Relaxed structures from a DFT study of As on Al's site in Al2O3 (R-3c)

They can include metastable forms, forms that only their symmetry keeps from distorting, and reference structures, such as a clean host or a free molecule. Many lattices were held, and may come from another functional. Learned potentials proposed many of the starting structures, and made any amorphous part.

A supercell with the defect (75 Al, 1 As and 114 O atoms, charge -2), relaxed in r2SCAN:
190
Lattice="4.7596 10.9917 -4.3321 7.1393 -9.6178 -4.3321 -11.8989 -1.374 -4.3321" pbc="T T T"
Al -0.022 -0.008 -11.086
Al -0.023 -2.734 -10.589
Al -2.381 1.346 -10.589
Al 2.371 1.367 -10.594
O -3.114 -5.397 -9.754
O -0.907 -4.168 -9.818
O -3.099 -2.876 -9.776
O -0.72 -1.247 -9.776
O -3.321 -0.002 -9.776
O 1.471 0 -9.754
O -0.698 1.297 -9.819
O 1.643 -2.858 -9.749
O 4.022 -1.259 -9.748
O 6.195 0.006 -9.739
O 4.02 1.266 -9.748
O 1.652 2.842 -9.745
O -3.107 2.85 -9.749
O -0.929 4.121 -9.746
O -3.131 5.361 -9.739
Al -4.756 -5.495 -8.901
Al -0.001 -5.484 -8.915
Al 2.376 -1.373 -8.901
Al 7.144 -1.372 -8.912
Al -4.76 2.743 -8.901
Al -0.011 2.74 -8.914
Al 4.756 2.745 -8.906
Al -2.428 6.847 -8.903
Al -2.38 -1.375 -8.71
Al -2.378 -4.128 -8.46
Al -4.765 0 -8.461
Al 0.003 0.003 -8.461
Al 9.519 -0.001 -8.541
Al -4.762 -8.247 -8.418
Al 2.373 -4.114 -8.415
Al 4.763 -0.002 -8.418
Al -2.385 4.111 -8.415
Al 2.369 4.079 -8.424
Al -4.768 8.251 -8.418
O -1.556 -2.733 -7.744
O -3.968 -1.41 -7.744
O -1.616 0.018 -7.744
O -3.831 -9.624 -7.594
O -6.416 -8.354 -7.592
O -1.665 -8.352 -7.583
O -4.037 -6.77 -7.577
O 0.723 -6.748 -7.578
O -6.224 -5.51 -7.584
O -1.464 -5.511 -7.591
O 3.301 -5.476 -7.562
O -4.041 -4.259 -7.595
O 0.733 -4.237 -7.581
O 5.496 -4.221 -7.582
O -6.415 -2.64 -7.581
O 3.123 -2.637 -7.584
O 7.869 -2.643 -7.589
O 0.949 -1.371 -7.595
O 5.682 -1.381 -7.592
O 10.442 -1.371 -7.619
O -6.419 -0.101 -7.591
O 3.121 -0.113 -7.577
O 7.871 -0.115 -7.619
O -4.047 1.506 -7.595
O 0.743 1.486 -7.591
O 5.49 1.493 -7.593
O 10.244 1.483 -7.619
O 3.304 2.733 -7.582
O 8.056 2.749 -7.59
O -6.224 2.758 -7.577
O -1.458 2.752 -7.581
O -4.039 4.022 -7.584
O 0.722 3.999 -7.578
O 5.485 4.009 -7.579
O 3.104 5.55 -7.576
O -6.406 5.61 -7.593
O -1.669 5.595 -7.562
O -3.853 6.869 -7.582
O -6.406 8.134 -7.59
O -1.685 8.124 -7.57
O -4.029 9.731 -7.579
O 0.911 6.834 -7.531
Al -4.704 -2.713 -6.789
Al -0.058 -2.72 -6.789
Al 9.524 -2.727 -6.754
Al -2.377 1.308 -6.789
Al 7.156 1.358 -6.754
Al -7.136 -6.886 -6.734
Al -2.39 -6.87 -6.738
Al 2.369 -6.854 -6.722
Al 4.771 -2.738 -6.734
Al -7.133 1.381 -6.738
Al 2.383 1.364 -6.738
Al -4.774 5.5 -6.734
Al -0.01 5.477 -6.722
Al 4.753 5.484 -6.73
Al -2.386 9.628 -6.73
Al -4.777 -5.48 -6.251
Al -0.006 -5.482 -6.268
Al 4.77 -5.496 -6.254
Al -7.123 -1.377 -6.268
Al 2.374 -1.398 -6.251
Al 7.164 -1.363 -6.257
Al -0.01 2.734 -6.268
Al 4.769 2.742 -6.262
Al -9.52 2.758 -6.262
Al -4.736 2.754 -6.251
Al -2.386 6.877 -6.254
Al 7.135 6.859 -6.254
Al 2.39 -9.616 -6.227
Al 2.372 6.876 -6.227
O 6.364 0.12 -5.487
O 4.032 -9.709 -5.439
O 1.641 -8.131 -5.401
O 6.428 -8.117 -5.407
O -0.921 -6.874 -5.42
O 3.84 -6.86 -5.409
O -3.12 -5.661 -5.407
O 1.648 -5.618 -5.409
O 6.419 -5.603 -5.415
O -5.589 -4.057 -5.408
O -0.736 -4.007 -5.419
O 4.061 -4.019 -5.407
O -3.478 -3.047 -5.369
O 1.548 -2.814 -5.409
O -8.068 -2.741 -5.408
O 6.224 -2.743 -5.417
O -10.241 -1.479 -5.401
O -5.48 -1.482 -5.419
O -0.382 -1.491 -5.368
O 4.034 -1.492 -5.414
As -2.38 -1.375 -5.431
O -7.872 0.111 -5.42
O 1.702 0.128 -5.407
O -3.28 0.415 -5.368
O -10.432 1.379 -5.416
O -5.723 1.409 -5.407
O -0.923 1.364 -5.419
O 3.851 1.382 -5.413
O -7.883 2.643 -5.413
O 1.653 2.638 -5.42
O 6.403 2.646 -5.422
O -3.098 2.747 -5.408
O -5.485 4.238 -5.414
O -0.719 4.235 -5.409
O 4.032 4.221 -5.416
O -3.31 5.525 -5.407
O 1.46 5.485 -5.401
O 6.218 5.485 -5.415
O 4.035 6.734 -5.407
O -0.74 6.754 -5.41
O 1.632 8.345 -5.438
O 6.418 8.347 -5.41
O 3.855 9.605 -5.439
Al 4.76 -8.25 -4.579
Al 2.423 -4.154 -4.571
Al -9.519 0.003 -4.574
Al 4.771 -0.007 -4.583
Al 2.383 4.119 -4.574
Al -2.375 4.174 -4.571
Al 4.755 8.245 -4.58
Al -2.37 -4.219 -4.534
Al -4.847 0.038 -4.534
Al 0.077 0.055 -4.534
Al 2.377 -6.883 -4.086
Al -4.823 -2.823 -4.093
Al 0.096 -2.768 -4.093
Al 4.771 -2.748 -4.083
Al -7.17 1.403 -4.092
Al 2.421 1.384 -4.092
Al -2.412 1.465 -4.093
Al 0.012 5.498 -4.086
Al 4.759 5.498 -4.086
O 3.119 2.868 -3.25
O 3.101 5.38 -3.261
O 3.116 -5.399 -3.25
O 0.946 -4.149 -3.238
O -1.573 -2.977 -3.217
O 3.127 -2.871 -3.23
O -4.17 -1.272 -3.217
O 0.765 -1.256 -3.199
O -6.264 0.031 -3.245
O 3.314 -0.002 -3.246
O -1.396 0.125 -3.217
O -4.056 1.289 -3.199
O 0.78 1.286 -3.245
O -1.64 2.892 -3.238
O 0.924 4.118 -3.247
Al -2.38 -1.375 -2.78
Al 2.4 -1.375 -2.39
Al 0.013 2.747 -2.398
Al -0.003 -0.011 -1.895
